Relaxed surfaces of Ir3YLa5 (Cm)

Miller indices refer to the conventional cell with roughly a = 7.4 Å, b = 12.9 Å, c = 6.5 Å, beta = 112.5°. A slab's termination, or an adsorbate's site, needn't be the most stable one. Unless it was free, the lattice is the bulk crystal's, which may come from another functional.

A (001) slab (6 Ir, 10 La and 2 Y atoms), relaxed in RPBE with the first 9 atoms held:
18
Lattice="7.4652 0 0 3.7342 6.4642 0 0 0 24.9687" pbc="T T F"
La 7.457 0.015 6.612
La 3.75 2.169 6.609
La 7.445 4.302 6.609
Ir 2.484 0.004 8.03
Ir 9.953 4.316 8.03
Ir 6.215 2.167 8.075
Y 4.956 4.348 9.443
La 1.271 2.157 9.541
La 8.695 6.442 9.541
La 6.203 2.188 12.899
La 2.522 4.318 12.91
La 6.199 6.44 12.91
Ir 4.973 0.007 14.392
Ir 8.706 2.162 14.392
Ir 4.976 4.313 14.45
Y 7.452 0.024 15.702
La 3.721 2.142 15.857
La 7.483 4.313 15.857

A (001) slab with CO added as an adsorbate (1 C, 6 Ir, 10 La, 1 O and 2 Y atoms), relaxed in RPBE with the first 9 atoms held:
20
Lattice="-3.7311 6.4642 0 -7.4652 0 0 0 0 24.9687" pbc="T T F"
La -0.009 0.015 6.612
La -3.715 2.169 6.609
La -7.485 4.302 6.609
Ir -4.982 0.004 8.03
Ir -4.977 4.316 8.03
Ir -1.251 2.167 8.075
Y -2.51 4.348 9.443
La -6.194 2.157 9.541
La -6.235 6.442 9.541
La -8.719 2.198 12.814
La -4.942 4.305 12.836
La -8.725 6.443 12.845
Ir -2.496 0.013 14.298
Ir -6.234 2.159 14.292
Ir -2.495 4.317 14.356
Y -0.032 0.026 15.707
La -3.826 2.164 15.86
La -7.534 4.299 15.867
C -2.232 0.012 16.456
O -3.346 0 17.163

A (001) slab with CO added as an adsorbate (1 C, 6 Ir, 10 La, 1 O and 2 Y atoms), relaxed in RPBE with the first 9 atoms held:
20
Lattice="-3.7311 6.4642 0 -7.4652 0 0 0 0 24.9687" pbc="T T F"
La -3.752 2.146 6.586
La -7.447 4.323 6.586
Y -0.023 0.039 6.738
Ir -2.495 4.322 7.983
Ir -2.499 0.016 8.052
Ir -6.229 2.172 8.052
La -1.265 2.192 9.541
La -4.935 4.34 9.53
La -8.755 6.444 9.53
La -6.229 2.185 12.839
La -2.51 0.028 12.856
Y -2.511 4.348 12.934
Ir -5.003 0.021 14.318
Ir -8.725 2.186 14.299
Ir -4.979 4.333 14.321
La -7.491 0.085 15.855
La -3.736 2.179 15.89
La -7.547 4.373 15.855
C -4.94 4.213 16.516
O -5.526 5.227 17.147
